Relaxed crystal structures

Na2SnF6 (Fddd), relaxed in r2SCAN:
{"group": "Fddd", "origin": 1, "cell": {"a": 7.225, "b": 7.277, "c": 18.19}, "sites": [["Sn", "8a", 0, 0, 0], ["Na", "16g", 0, 0, 0.4144], ["F", "16e", 0.2741, 0, 0], ["F", "32h", 0.976, 0.1928, 0.0763]]}

Na2HfF6 (Fddd), relaxed in r2SCAN:
{"group": "Fddd", "origin": 1, "cell": {"a": 7.301, "b": 7.325, "c": 18.265}, "sites": [["Hf", "8a", 0, 0, 0], ["Na", "16g", 0, 0, 0.4149], ["F", "16e", 0.276, 0, 0], ["F", "32h", 0.9703, 0.1941, 0.0768]]}

Na2TiF6 (Fddd), relaxed in r2SCAN:
{"group": "Fddd", "origin": 1, "cell": {"a": 7.053, "b": 7.122, "c": 18.053}, "sites": [["Ti", "8a", 0, 0, 0], ["Na", "16g", 0, 0, 0.4148], ["F", "16e", 0.2671, 0, 0], ["F", "32h", 0.9757, 0.186, 0.0731]]}

Na2ZrF6 (Fddd), relaxed in r2SCAN:
{"group": "Fddd", "origin": 1, "cell": {"a": 7.327, "b": 7.347, "c": 18.297}, "sites": [["Zr", "8a", 0, 0, 0], ["Na", "16g", 0, 0, 0.4149], ["F", "16e", 0.2768, 0, 0], ["F", "32h", 0.9692, 0.1947, 0.0771]]}
